Relaxed point defects in InGaP2 (P-4m2)

Each is one defect in a periodic cell, named by the atoms that it adds and removes. Nearby atoms may have rearranged, and its site needn't be the most stable one. Unless it was free, the lattice is the bulk crystal's, which may come from another functional.

One P vacancy (Ga12In12P23, charge +3), relaxed in r2SCAN:
47
Lattice="-4.002 -8.004 -5.7178 4.002 -8.004 5.7178 -8.004 4.002 5.7178" pbc="T T T"
Ga -6.492 -6.007 -2.576
P -2.07 -12.009 -1.604
P -6.002 -8.017 -1.555
P -2.001 -8.022 -1.531
P -5.994 -3.999 -1.55
P -1.997 -3.983 -1.529
In -4.035 -11.964 -0.008
In -4.011 -7.963 0.021
In -7.995 -4.022 0.047
In -4.001 -4.043 0.029
P -4.019 -9.989 1.525
P -7.905 -1.99 1.528
P -3.993 -2.019 1.539
P -0.037 -10.052 1.592
P -7.977 -6.02 1.552
P -3.988 -6.005 1.573
P -0.008 -6.004 1.565
P -0.001 -1.949 1.584
Ga -6.01 -10 2.818
Ga -9.965 -5.979 2.818
Ga -2.075 -10 2.859
Ga -5.98 -5.984 2.856
Ga -1.995 -6.005 2.877
Ga -5.939 -2.01 2.894
Ga -2.037 -2.015 2.85
Ga -9.515 -2.002 3.171
P -5.932 -11.995 4.13
P -5.945 -8.022 4.141
P 1.939 -8.007 4.115
P -2 -8.014 4.154
P -6 -4.011 4.177
P -2.005 -3.999 4.15
P -5.994 0.004 4.17
In -8.012 -7.64 5.414
In -8.003 3.642 5.408
In -0.023 -8.054 5.714
In -3.972 -7.977 5.725
In -3.993 -3.998 5.701
In -4.015 -0.021 5.74
In -7.969 -4.006 5.76
In -7.967 0.003 5.757
P -0.087 -6.007 7.198
P -4.019 -5.991 7.253
P -3.994 -2.017 7.263
Ga -5.994 -6.029 8.532
Ga -5.987 -2.003 8.525
Ga -2.046 -6.029 8.559

One P vacancy (Ga12In12P23, charge -3), loosely relaxed in r2SCAN:
47
Lattice="-4.002 -8.004 -5.7178 4.002 -8.004 5.7178 -8.004 4.002 5.7178" pbc="T T T"
Ga -2.365 -6.074 -3.09
Ga -5.652 -5.821 -3.089
Ga -2.022 -10.017 -2.833
P -2.006 -12.038 -1.559
P -1.977 -8.023 -1.557
P -5.954 -7.899 -1.617
P -2.002 -4.052 -1.573
P -6.008 -3.95 -1.503
In -0.019 -8.15 0.014
In -7.941 -7.978 -0.03
In -3.982 -8.017 -0.03
In -7.99 -3.959 0.029
In -3.98 -3.963 -0.001
In -0.022 -3.913 -0.015
In -0.158 -12.654 0.247
P -0.007 -10.253 1.515
P -3.993 -9.999 1.542
P -0.016 -6.02 1.495
P 0.016 -1.802 1.488
P -8.005 -6.001 1.563
P -4.022 -6.006 1.55
P -8.032 -1.997 1.612
P -3.983 -1.974 1.566
Ga -2.005 -5.987 2.837
Ga 1.96 -6.019 2.849
Ga -6.014 -2.004 2.847
Ga -5.973 -10.009 2.884
Ga -1.976 -10.012 2.876
Ga 1.969 -10.044 2.888
Ga -6.018 -6.057 2.906
Ga -1.962 -1.914 2.851
P -5.973 -12.033 4.145
P -1.996 -3.96 4.133
P -1.997 -7.98 4.159
P 2.028 -8.014 4.163
P -5.999 -4.022 4.179
P -5.987 0.001 4.18
P -6.098 -8.053 4.253
In -4.023 -8.049 5.721
In 0.025 -7.959 5.721
In -3.988 -4.002 5.725
In -0.005 -4.028 5.714
In -7.901 -11.536 5.782
P -4.017 -6.014 7.265
P 0.02 -5.987 7.293
P -3.992 -1.987 7.264
Ga -1.989 -6.019 8.543

One P vacancy (Ga12In12P23, charge +1), loosely relaxed in r2SCAN:
47
Lattice="-4.002 -8.004 -5.7178 4.002 -8.004 5.7178 -8.004 4.002 5.7178" pbc="T T T"
Ga -6.452 -6.007 -2.645
P -1.975 -12.026 -1.568
P -6.006 -8.013 -1.568
P -6.012 -3.996 -1.569
P -1.986 -8.024 -1.54
P -1.996 -3.978 -1.529
In -4.003 -7.973 0.005
In -8.047 -4.028 -0.011
In -4.019 -4.047 0.022
In -0.014 -15.57 0.071
In -0.004 -12.446 0.069
P 0.006 -10.211 1.505
P -4.002 -10.006 1.503
P -7.994 -6.004 1.544
P -0.008 -6.004 1.501
P -7.905 -1.992 1.497
P -3.982 -2.006 1.521
P 0.02 -1.798 1.513
P -4.022 -6.019 1.575
Ga -5.981 -10.003 2.832
Ga -2.001 -10.015 2.791
Ga -9.989 -6.013 2.836
Ga -1.987 -6.008 2.828
Ga 1.975 -6.011 2.831
Ga -1.975 -1.999 2.805
Ga -6.027 -6.03 2.892
Ga -5.939 -2.007 2.873
Ga -9.539 -1.996 3.131
P -1.991 -8.023 4.11
P -1.985 -3.994 4.113
P -6.038 -11.975 4.168
P -6.028 -8.046 4.178
P 2.013 -7.996 4.159
P -5.993 -4.013 4.161
P -5.999 0.009 4.156
In -3.994 -7.978 5.66
In -0.004 -8.029 5.671
In -7.961 -4.101 5.748
In -3.973 -3.988 5.69
In 0.013 -3.976 5.656
In -4.022 -0.011 5.736
In -7.967 0.098 5.75
P -4.029 -5.998 7.229
P -0.128 -5.993 7.202
P -3.997 -2.011 7.254
Ga -6.006 -5.997 8.545
Ga -2.095 -5.985 8.596

One P vacancy (Ga12In12P23, charge -1), loosely relaxed in r2SCAN:
47
Lattice="-4.002 -8.004 -5.7178 4.002 -8.004 5.7178 -8.004 4.002 5.7178" pbc="T T T"
Ga -2.063 -9.97 -2.897
Ga -5.496 -5.987 -2.708
Ga -2.515 -5.991 -2.72
P -2.017 -12.007 -1.638
P -5.975 -8.016 -1.496
P -2.05 -8.038 -1.521
P -5.976 -3.966 -1.466
P -2.041 -3.956 -1.521
In -3.938 -12.056 0.003
In -0.019 -8.118 -0.009
In -8.044 -3.957 0.021
In -0.015 -3.886 -0.004
In -3.998 -8.064 0.072
In -3.994 -3.928 0.087
P 0.029 -10.251 1.45
P -8.038 -5.988 1.535
P -0.037 -6.006 1.468
P -0.054 -1.763 1.466
P -3.933 -10.058 1.572
P -4.01 -6.005 1.56
P -8.278 -1.991 1.62
P -4.08 -1.952 1.626
Ga -5.951 -10.024 2.826
Ga -6.034 -6.014 2.849
Ga 1.952 -6.007 2.788
Ga -1.909 -10.045 2.872
Ga -1.999 -6.015 2.855
Ga -6.163 -1.996 2.872
Ga -2.002 -1.964 2.872
P -5.987 -12.015 4.124
P -5.983 -8.028 4.126
P 1.974 -8.017 4.074
P -1.96 -8.022 4.168
P -6.025 -4.015 4.159
P -1.956 -4.001 4.152
P -6.019 0.016 4.157
In -8.03 -11.552 5.622
In -8.012 -8.493 5.63
In -4.001 -8.053 5.707
In 0.053 -7.981 5.738
In -3.981 -4.002 5.681
In -4.018 0.007 5.717
P -3.914 -6.015 7.225
P -3.988 -2.008 7.243
P 0.29 -6.006 7.325
Ga -5.972 -6.035 8.519
Ga -1.86 -6.005 8.54

One P vacancy (Ga12In12P23, charge +2, atomic moments summing to 0.4 μB), relaxed in r2SCAN:
47
Lattice="-4.002 -8.004 -5.7178 4.002 -8.004 5.7178 -8.004 4.002 5.7178" pbc="T T T"
Ga -6.469 -6.011 -2.61
P -2.036 -12.026 -1.59
P -6.002 -8.021 -1.561
P -5.996 -3.999 -1.563
P -1.996 -8.023 -1.545
P -1.998 -3.985 -1.532
In -4.004 -7.966 0.01
In -8.009 -4.025 0.017
In -4.009 -4.045 0.027
P -4.007 -9.996 1.509
P -0.016 -6.005 1.518
P -7.898 -1.991 1.51
P -3.981 -2.009 1.526
P -0.013 -10.12 1.554
P -7.98 -6.012 1.55
P -4.009 -6.014 1.576
P 0.014 -1.889 1.554
Ga -5.992 -9.997 2.815
Ga -2.035 -10.006 2.826
Ga -9.969 -6 2.831
Ga -1.992 -6.006 2.848
Ga -2.001 -2.014 2.831
Ga -6.007 -5.999 2.882
Ga -5.934 -2.006 2.88
Ga -9.531 -2 3.139
P -5.968 -11.976 4.145
P -1.996 -8.016 4.129
P 1.962 -7.992 4.131
P -2.001 -4.002 4.133
P -5.975 -8.036 4.153
P -5.999 -4.005 4.17
P -5.996 0.004 4.164
In -8.01 -8.082 5.631
In -3.978 -7.977 5.693
In -0.021 -8.033 5.695
In -7.971 -4.061 5.744
In -3.988 -3.994 5.698
In -0.019 -3.971 5.683
In -4.017 -0.014 5.736
In -7.968 0.055 5.744
P -4.023 -5.995 7.246
P -0.116 -5.995 7.208
P -4.001 -2.013 7.257
Ga -5.996 -6.012 8.547
Ga -6.023 -2.005 8.526
Ga -2.078 -6.007 8.591
In -4.007 -3.935 11.341

One P vacancy (Ga12In12P23, charge -2, atomic moments summing to 0.6 μB), relaxed in r2SCAN:
47
Lattice="-4.002 -8.004 -5.7178 4.002 -8.004 5.7178 -8.004 4.002 5.7178" pbc="T T T"
Ga -2.042 -9.971 -2.862
Ga -5.528 -5.97 -2.899
Ga -2.479 -5.997 -2.918
P -2.003 -12.013 -1.601
P -5.974 -7.978 -1.526
P -2.022 -8.005 -1.542
P -5.99 -3.995 -1.498
P -2.023 -3.998 -1.539
In -0.01 -15.523 -0.008
In -0.023 -12.541 0.028
In -3.99 -8.052 0.031
In -0.024 -8.129 -0.004
In -7.996 -7.989 -0.008
In -8.018 -3.954 0.018
In -3.994 -3.941 0.043
In -0.022 -3.885 -0.005
P 0.013 -10.253 1.48
P -8.025 -5.989 1.548
P -0.024 -6.009 1.48
P -0.022 -1.766 1.485
P -3.962 -10.041 1.562
P -4.011 -6.005 1.551
P -8.157 -1.991 1.613
P -4.023 -1.968 1.606
Ga -2 -6.009 2.845
Ga 1.955 -6.011 2.823
Ga -1.942 -10.054 2.876
Ga -5.965 -10.025 2.852
Ga -6.023 -6.021 2.864
Ga -6.094 -1.997 2.851
Ga -1.977 -1.946 2.881
P 1.987 -8.015 4.117
P -1.97 -3.996 4.148
P -6.003 -12.015 4.153
P -6.013 -8.032 4.164
P -1.971 -8.017 4.156
P -6.012 -4.013 4.168
P -6.012 0.008 4.171
In -3.999 -8.052 5.711
In 0.031 -7.973 5.74
In 0.039 -4.051 5.723
In -3.984 -4.003 5.701
P -3.966 -6.015 7.242
P 0.157 -6 7.322
P -3.997 -2 7.255
Ga -1.928 -6.006 8.547
Ga -5.998 -6.041 8.563

One P vacancy (Ga12In12P23, charge -4, atomic moments summing to 0.5 μB), loosely relaxed in r2SCAN:
47
Lattice="-4.002 -8.004 -5.7178 4.002 -8.004 5.7178 -8.004 4.002 5.7178" pbc="T T T"
Ga -5.526 -5.97 -3.168
Ga -2.473 -5.999 -3.174
Ga -2.022 -10.022 -2.822
P -5.979 -7.975 -1.59
P -1.994 -7.985 -1.596
P -6.004 -4.012 -1.568
P -2.006 -4.026 -1.59
P -1.938 -12.022 -1.521
In -0.036 -8.088 -0.01
In -7.962 -8.004 -0.026
In -3.983 -8.042 -0.041
In -8 -3.952 -0.021
In -3.994 -3.96 -0.042
In -0.035 -3.933 -0.02
In 0.018 -15.53 0.258
In -0.006 -12.553 0.318
P -0.009 -10.119 1.525
P -8.012 -5.995 1.535
P -4.002 -6.002 1.513
P 0 -6.007 1.514
P 0.009 -1.903 1.521
P -3.996 -10.013 1.552
P -8.053 -2 1.594
P -3.98 -1.992 1.559
Ga -2.002 -6.005 2.833
Ga -6.022 -1.997 2.822
Ga -5.99 -10.013 2.893
Ga -1.974 -10.021 2.88
Ga 1.952 -9.994 2.905
Ga -6.005 -6.045 2.853
Ga 1.974 -6.004 2.893
Ga -1.961 -1.978 2.873
P -6.057 -12.014 4.19
P -6.066 -8.014 4.202
P -2.003 -7.993 4.167
P 2.044 -7.996 4.197
P -6.002 -4.017 4.156
P -1.988 -4.007 4.16
P -6 0.007 4.165
In -4.031 -8.042 5.72
In 0.025 -7.959 5.727
In -4 -4.013 5.723
In 0.04 -4.047 5.722
P -4.031 -6.01 7.272
P 0.047 -6 7.314
P -4.01 -2.001 7.271
Ga -1.985 -5.979 8.55

One Ga vacancy (Ga11In12P24, charge -3), relaxed in r2SCAN:
47
Lattice="-4.002 -8.004 -5.7178 4.002 -8.004 5.7178 -8.004 4.002 5.7178" pbc="T T T"
In -4.035 -7.908 -5.627
Ga -5.972 -6 -2.951
Ga -1.992 -9.973 -2.771
P -2.001 -7.933 -1.667
P -2.006 -4.082 -1.675
P -1.995 -12.031 -1.562
P -5.995 -7.989 -1.559
P -6.009 -4.024 -1.561
In -0.096 -8.051 -0.072
In -3.907 -8.029 -0.071
In -3.914 -3.966 -0.083
In -0.107 -3.952 -0.071
In -3.991 -12.003 0.004
In -7.998 -7.98 -0.008
In -0.03 -12.092 0.081
In -7.959 -3.904 0.071
P -4.004 -5.997 1.501
P -0.01 -6 1.478
P 0.041 -2 1.549
P -4.025 -9.996 1.566
P 0.009 -10.002 1.552
P -8.001 -5.993 1.558
P -3.972 -2.003 1.555
P 0.086 -14 1.672
P -8.079 -1.995 1.667
Ga -1.998 -6.001 2.809
Ga 1.961 -6.007 2.84
Ga -6.03 -1.988 2.776
Ga -1.96 -1.98 2.841
Ga -6.016 -10.01 2.908
Ga -1.99 -10.022 2.86
Ga -5.989 -6.01 2.86
Ga 1.977 -10.038 2.956
P -2.011 -7.99 4.148
P -6.013 -12.002 4.231
P -6.004 -8.003 4.211
P 2.002 -7.977 4.164
P -6.007 -3.992 4.154
P -1.997 -4 4.152
P -6.014 0.001 4.174
In -0.002 -8.004 5.715
In -4.013 -4.018 5.715
In -3.975 -8.088 5.794
P -4.038 -6.001 7.282
P -0.056 -5.999 7.279
P -4.009 -1.997 7.266
Ga -2.044 -5.986 8.608

One Ga vacancy (Ga11In12P24, charge -2, atomic moments summing to 0.5 μB), relaxed in r2SCAN:
47
Lattice="-4.002 -8.004 -5.7178 4.002 -8.004 5.7178 -8.004 4.002 5.7178" pbc="T T T"
P -3.892 -6.008 -4.014
Ga -5.974 -6.001 -2.955
P -1.987 -12.011 -1.553
P -6.005 -7.989 -1.57
P -2.004 -8.028 -1.577
P -6.013 -4.021 -1.57
P -2.016 -4.042 -1.63
In -3.953 -3.973 -0.062
In -0.078 -3.96 -0.067
In -3.996 -12.005 -0.001
In -8.005 -7.987 -0.015
In -3.976 -8.009 -0.034
In -0.032 -15.895 0.07
In -0.011 -12.113 0.072
In -7.962 -3.887 0.062
P -0.003 -10.016 1.537
P -7.99 -5.986 1.537
P -4.008 -5.989 1.521
P -0.004 -5.987 1.497
P -3.973 -2 1.548
P 0.021 -1.985 1.527
P -4.021 -10.001 1.561
P -8.104 -2.005 1.694
Ga -2 -6.008 2.827
Ga 1.975 -6 2.836
Ga -6.035 -1.983 2.766
Ga -1.969 -1.985 2.842
Ga -6.016 -10.011 2.903
Ga -1.994 -10.016 2.862
Ga 1.985 -10.023 2.903
Ga -9.994 -5.997 2.858
Ga -5.997 -6.011 2.87
P -5.993 -3.985 4.144
P -1.997 -4.001 4.148
P -6.009 -11.997 4.225
P -5.999 -8.008 4.207
P -2.015 -7.999 4.156
P 2.001 -7.976 4.161
P -6.013 0.002 4.162
In -0.003 -8.001 5.712
In -8.03 -4.018 5.669
In -4.005 -4.016 5.714
In -3.983 -8.103 5.798
P -4.028 -6.007 7.273
P -0.05 -5.997 7.272
P -4.005 -1.995 7.263
Ga -2.038 -5.981 8.607

One In vacancy (Ga12In11P24, charge -3), relaxed in r2SCAN:
47
Lattice="-4.002 -8.004 -5.7178 4.002 -8.004 5.7178 -8.004 4.002 5.7178" pbc="T T T"
Ga -2.111 -10.038 -2.897
Ga -5.895 -5.981 -2.918
Ga -2.114 -5.967 -2.903
P -1.97 -12.042 -1.561
P -6.009 -8 -1.568
P -2 -8.001 -1.58
P -6.034 -4 -1.536
P -1.987 -3.974 -1.549
In -8.147 -3.995 -0.077
In -3.964 -12.035 0.002
In -3.999 -8.009 -0.021
In -0.025 -8.007 0.001
In -4.003 -3.975 -0.009
In -0.001 -12.136 0.076
In -0.012 -3.874 0.075
P 0.004 -14.23 1.433
P 0.001 -1.783 1.439
P -4.003 -10.006 1.546
P 0.006 -10.026 1.536
P -8.044 -5.987 1.544
P -4.013 -5.999 1.55
P -0.001 -5.984 1.532
P -8.038 -2.013 1.553
P -3.983 -1.98 1.56
Ga -6.015 -1.978 2.84
Ga -1.895 -2.013 2.808
Ga -6.002 -10.113 2.91
Ga -1.988 -10.011 2.856
Ga 1.988 -9.904 2.923
Ga 1.987 -6.116 2.919
Ga -6.038 -6.024 2.853
Ga -1.987 -6.015 2.861
P -6.02 -8.033 4.16
P -1.971 -8.011 4.181
P -6.009 -4 4.157
P -1.996 -4.009 4.174
P -6.033 0.025 4.159
P -6.244 -12.013 4.273
P 2.258 -8.009 4.286
In 0.158 -8 5.65
In -4.001 -8.007 5.72
In -4 -4.01 5.736
In -4.012 0.003 5.707
P -4.005 -6.016 7.282
P 0.029 -6.03 7.274
P -4.01 -1.994 7.272
Ga -1.978 -5.905 8.615

One In vacancy (Ga12In11P24, charge -2, atomic moments summing to 0.5 μB), relaxed in r2SCAN:
47
Lattice="-4.002 -8.004 -5.7178 4.002 -8.004 5.7178 -8.004 4.002 5.7178" pbc="T T T"
Ga -2.043 -10 -2.862
Ga -5.963 -6.014 -2.885
Ga -2.051 -6 -2.87
P -1.984 -12.043 -1.578
P -2.008 -3.968 -1.569
P -6.032 -7.999 -1.529
P -1.984 -7.999 -1.536
P -6.026 -4.008 -1.55
In -8.142 -3.998 -0.092
In 0.006 -12.167 0.015
In -3.965 -12.03 0.001
In -4.004 -8.01 -0.001
In 0.005 -8.005 0.02
In -4.01 -3.979 -0.004
In -0.012 -3.847 0.004
P 0.001 -14.233 1.515
P 0.007 -10.065 1.523
P -4.005 -10.015 1.545
P -8.031 -5.974 1.545
P 0.004 -5.943 1.526
P -8.027 -2.017 1.54
P -3.996 -1.971 1.548
P -0.002 -1.797 1.526
P -4.015 -5.996 1.551
Ga -1.99 -10.019 2.844
Ga -1.99 -6.008 2.85
Ga -6.019 -1.982 2.841
Ga -1.964 -1.981 2.847
Ga -6.004 -10.122 2.903
Ga 1.99 -9.903 2.896
Ga 1.992 -6.112 2.899
Ga -6.032 -6.02 2.86
P -6.004 -8.045 4.149
P -6.021 0.036 4.143
P -1.971 -8.012 4.16
P -6.003 -3.998 4.159
P -1.988 -4.003 4.164
P -6.245 -12.018 4.273
P 2.247 -8.009 4.27
In 0.146 -8.002 5.628
In -3.991 -8.005 5.714
In -3.994 -4.006 5.729
In -4.039 0.004 5.735
P -4 -6.012 7.27
P 0.017 -6.035 7.255
P -4.008 -2 7.272
Ga -1.98 -5.896 8.602

One interstitial P atom (Ga12In12P25, charge +1), loosely relaxed in r2SCAN:
49
Lattice="-4.002 -8.004 -5.7178 4.002 -8.004 5.7178 -8.004 4.002 5.7178" pbc="T T T"
Ga -6.241 -6.06 -2.86
P -3.15 -6.5 -2.227
P -6.045 -8.064 -1.563
P -6.053 -4.054 -1.57
P -1.988 -12.083 -1.483
P -2.198 -8.319 -1.478
P -1.888 -3.547 -1.494
In -0.054 -7.996 -0.077
In -3.97 -4.185 -0.144
In -8.046 -4.03 0.011
In -0.044 -0.14 -0.026
In 0.049 -12.064 0.079
In -4.161 -8.192 0.154
P -7.753 -1.923 1.419
P -0.059 -9.995 1.519
P -4.011 -6.082 1.538
P -0.022 -6.016 1.498
P -3.928 -2.125 1.462
P -0.23 -14.196 1.581
P -4.084 -10.168 1.638
P -8.007 -6.019 1.56
P 0.028 -2.051 1.601
Ga -9.986 -6.178 2.848
Ga -2.005 -6.021 2.813
Ga 1.982 -5.969 2.837
Ga -2.004 -2.053 2.837
Ga -5.84 -2.003 2.835
Ga -9.389 -1.288 2.84
Ga -6.08 -10.055 2.898
Ga -2.049 -10.05 2.858
Ga -6.006 -6.019 2.857
P -1.974 -8.02 4.094
P -6.025 -4.002 4.128
P -2.013 -4.039 4.131
P -5.987 -0.012 4.137
P -6.052 -12.039 4.197
P -6.016 -8.035 4.172
P 1.966 -7.89 4.166
In -3.951 -7.906 5.612
In -0.031 -8.09 5.709
In -0.047 -4.084 5.709
In -4.011 -3.972 5.675
In -7.918 0.02 5.749
In -4.015 -0.009 5.714
P -0.159 -6.085 7.235
P -4.05 -5.954 7.222
P -4.033 -2.004 7.259
Ga -6.041 -5.738 8.481
Ga -2.094 -6.011 8.572

One interstitial P atom (Ga12In12P25, charge +3), relaxed in r2SCAN:
49
Lattice="-4.002 -8.004 -5.7178 4.002 -8.004 5.7178 -8.004 4.002 5.7178" pbc="T T T"
P -3.998 -8.002 -2.858
Ga -6.146 -5.871 -2.861
P -5.918 -8.005 -1.622
P -2.078 -8.008 -1.617
P -2.01 -12.071 -1.545
P -6.01 -3.961 -1.519
P -2.011 -3.933 -1.528
In -8.009 -3.989 0.017
In -4.012 -4.014 0.005
In -3.997 -8 0.213
P -7.925 -6.001 1.534
P -0.021 -5.968 1.547
P -7.957 -1.982 1.53
P -4.047 -2 1.519
P -0.006 -14.075 1.627
P -3.999 -10.053 1.587
P -0.034 -10.038 1.555
P -3.998 -5.956 1.602
P 0.015 -1.932 1.623
Ga -9.863 -6.139 2.849
Ga -6.004 -10.014 2.861
Ga -2.013 -9.993 2.888
Ga -5.987 -6.017 2.905
Ga -2 -6.016 2.883
Ga -2.133 -2.139 2.853
Ga -6.001 -2.015 2.862
Ga -9.873 -1.865 2.856
P -5.951 -12.021 4.133
P 1.946 -8.007 4.113
P -5.954 0.013 4.13
P -5.973 -8.031 4.168
P -1.99 -8.003 4.156
P -6.027 -4.003 4.166
P -2.02 -4.049 4.193
In -7.969 -0.054 5.641
In -3.971 -7.986 5.709
In -0.008 -7.999 5.71
In -7.984 -7.947 5.65
In -4.023 -4.024 5.725
In -0.013 -3.984 5.702
In -7.942 -4.003 5.783
In -4.054 -0.018 5.776
P -0.047 -5.991 7.223
P -4.016 -6.011 7.265
P -3.985 -2.024 7.261
Ga -6.002 -5.993 8.543
Ga -2.017 -5.996 8.539
Ga -5.991 -2.016 8.54
In -4.007 -4.004 11.226

One interstitial P atom (Ga12In12P25, charge -1), loosely relaxed in r2SCAN:
49
Lattice="-4.002 -8.004 -5.7178 4.002 -8.004 5.7178 -8.004 4.002 5.7178" pbc="T T T"
In -4.07 -7.973 -5.651
Ga -1.992 -9.961 -2.819
Ga -1.997 -5.96 -2.835
Ga -6.04 -5.938 -2.796
P -1.98 -11.984 -1.531
P -1.993 -7.952 -1.526
P -6.042 -7.948 -1.512
P -1.997 -3.957 -1.53
P -6.046 -3.93 -1.526
P -9.992 -5.081 -1.082
In -3.992 -11.982 -0.004
In 0.004 -7.967 0.029
In -8.052 -7.859 0.021
In -4.007 -7.925 -0.01
In -4.007 -3.948 0
In -7.968 -3.946 0.08
P -0.001 -9.993 1.543
P -3.985 -9.944 1.495
P 0.001 -5.954 1.563
P -4.002 -5.938 1.563
P -4.001 -1.969 1.572
P -0.056 -13.959 1.653
P -7.956 -5.942 1.663
P -7.956 -1.957 1.651
P -0.047 -1.969 1.663
Ga -6.007 -9.712 2.7
Ga -2.006 -9.963 2.845
Ga -1.999 -5.961 2.867
Ga -5.973 -5.871 2.923
Ga -5.977 -2.023 2.92
Ga -2.03 -1.977 2.93
P 2.038 -7.991 4.127
P -5.98 -7.816 4.15
P -1.992 -7.978 4.159
P -2.016 -3.983 4.207
P -5.972 -3.949 4.233
P -6.006 -0.088 4.171
P -6.034 -10.812 4.648
In -4.014 -8.062 5.697
In -7.957 -8.035 5.718
In 0.037 -8.001 5.685
In -7.986 0.089 5.739
In -3.983 -3.971 5.775
P -4.025 -6.033 7.215
P 0.022 -6.003 7.227
P -4.023 -1.91 7.224
Ga -2.014 -6.211 8.416
Ga -5.994 -5.998 8.557
Ga -5.988 -1.96 8.578

One interstitial P atom (Ga12In12P25, charge -3), relaxed in r2SCAN:
49
Lattice="-4.002 -8.004 -5.7178 4.002 -8.004 5.7178 -8.004 4.002 5.7178" pbc="T T T"
Ga -6.278 -6.01 -2.676
P -2.002 -4 -1.668
P -1.999 -7.959 -1.632
P -1.978 -12.021 -1.531
P -6.131 -3.943 -1.481
P -6.064 -8.055 -1.447
In -3.991 -3.96 -0.108
In -3.976 -8.005 -0.01
In -8.175 -3.837 0.027
In -3.968 -12.028 0.06
In -7.989 -7.993 0.169
P -0.019 -10.016 1.496
P -0.013 -5.999 1.51
P -8.001 -5.878 1.521
P -3.938 -5.931 1.455
P 0.065 -1.978 1.535
P -4.055 -10.001 1.59
P -3.861 -2.016 1.55
P -0.414 -13.993 1.779
P -7.622 -1.982 1.773
Ga -10.002 -1.97 2.56
Ga -5.952 -5.794 2.713
Ga -2.014 -10.023 2.82
Ga -9.957 -6.009 2.874
Ga -1.994 -6.017 2.851
Ga 1.965 -6.014 2.861
Ga -1.904 -2 2.87
Ga -5.735 -1.994 3.015
Ga -6.042 -10.01 3.11
P -6.015 -7.699 3.932
P -6.049 -12.306 3.97
P -2.024 -8.034 4.15
P 2.022 -8.011 4.153
P -5.876 -3.983 4.232
P -1.956 -4.016 4.184
P -5.911 -0.018 4.258
In -7.989 -4.005 5.64
In -7.936 -11.875 5.746
In -4.119 -8.165 5.66
In -7.914 -8.112 5.726
In 0.019 -8.046 5.682
In -8.019 0.023 5.658
P -6.043 -9.984 5.795
In -3.922 -4.046 5.812
P -4.071 -6.136 7.19
P -0.098 -6.087 7.244
P -3.997 -2.03 7.366
Ga -2.1 -6.211 8.461
Ga -6.02 -5.98 8.526

One interstitial P atom (Ga12In12P25, charge +2, atomic moments summing to 0.5 μB), loosely relaxed in r2SCAN:
49
Lattice="-4.002 -8.004 -5.7178 4.002 -8.004 5.7178 -8.004 4.002 5.7178" pbc="T T T"
P -4.378 -8.005 -3.158
Ga -6.145 -5.845 -2.823
P -2.003 -12.045 -1.562
P -5.985 -8.001 -1.561
P -2.052 -8.004 -1.571
P -2.02 -3.965 -1.552
P -5.996 -3.933 -1.496
In -3.985 -11.98 0
In -3.987 -4.025 0.023
In -3.98 -7.994 0.108
In -7.986 -3.987 0.056
P -0.01 -10.013 1.539
P 0.002 -5.999 1.539
P -4.034 -2.005 1.537
P 0.007 -14.029 1.593
P -3.974 -10.016 1.572
P -7.931 -5.996 1.577
P -3.98 -5.987 1.594
P -7.968 -1.983 1.567
P 0.032 -1.985 1.594
Ga -5.964 -9.994 2.858
Ga -1.986 -9.982 2.878
Ga -9.9 -6.05 2.889
Ga -5.957 -6.006 2.91
Ga -1.977 -6.03 2.874
Ga -2.134 -2.154 2.892
Ga -9.919 -1.954 2.885
Ga -5.994 -2.022 2.882
P -5.902 -12.013 4.126
P 1.962 -8.008 4.106
P -5.959 -8.023 4.184
P -1.971 -8.006 4.176
P -1.999 -4.073 4.21
P -5.993 -4.004 4.188
P -5.977 0.005 4.16
In -7.995 -7.934 5.645
In -8.011 -0.073 5.646
In -3.959 -8 5.731
In 0.027 -8.006 5.726
In -8.018 -4.003 5.696
In -4.009 -4.023 5.742
In -4.074 -0.001 5.802
P -0.03 -5.994 7.237
P -3.997 -6.012 7.283
P -3.963 -2.02 7.278
Ga -6.005 -6.009 8.542
Ga -5.985 -2.002 8.537
Ga -2 -6.013 8.56
In -3.973 -4.013 11.179

One interstitial P atom (Ga12In12P25, charge -2, atomic moments summing to 0.6 μB), loosely relaxed in r2SCAN:
49
Lattice="-4.002 -8.004 -5.7178 4.002 -8.004 5.7178 -8.004 4.002 5.7178" pbc="T T T"
Ga -6.37 -6.005 -2.753
P -1.947 -12.034 -1.552
P -1.98 -7.99 -1.607
P -2.013 -3.994 -1.614
P -6.061 -8.038 -1.513
P -6.146 -3.955 -1.517
In -3.991 -7.991 -0.056
In -4.032 -3.982 -0.1
In -3.96 -12.028 -0.01
In 0.006 -15.89 0.08
In -8.002 -7.986 0.086
In -8.118 -3.838 0.095
P -4.033 -10.002 1.507
P -0.034 -10.009 1.507
P -3.943 -5.963 1.454
P 0.015 -6.011 1.504
P -7.975 -5.928 1.523
P -3.805 -2.01 1.503
P 0.103 -1.998 1.528
P -0.446 -14.001 1.774
P -7.589 -1.982 1.804
Ga -5.94 -5.937 2.736
Ga -2.039 -10.008 2.817
Ga 1.947 -9.986 2.827
Ga -1.981 -6.023 2.821
Ga -10.003 -1.983 2.77
Ga -1.873 -2.003 2.839
Ga -6.027 -10.007 2.888
Ga -9.932 -6.023 2.859
Ga -5.643 -1.997 2.95
P -5.996 -7.874 3.999
P -6.058 -12.116 4.068
P -2.041 -8.022 4.144
P -1.953 -4.02 4.138
P 2.007 -8.006 4.159
P -5.884 -4.024 4.168
P -5.931 0.011 4.198
In -7.957 -4.007 5.64
In -4.064 -8.14 5.749
In -0.011 -8.019 5.675
In -3.931 -4.06 5.74
In -7.997 0.003 5.659
In -7.938 -8.105 5.777
P -6.027 -9.942 6.206
P -4.104 -6.08 7.22
P -0.197 -6.039 7.22
P -4.013 -2.031 7.264
Ga -2.147 -6.067 8.515
Ga -6.006 -2.023 8.563
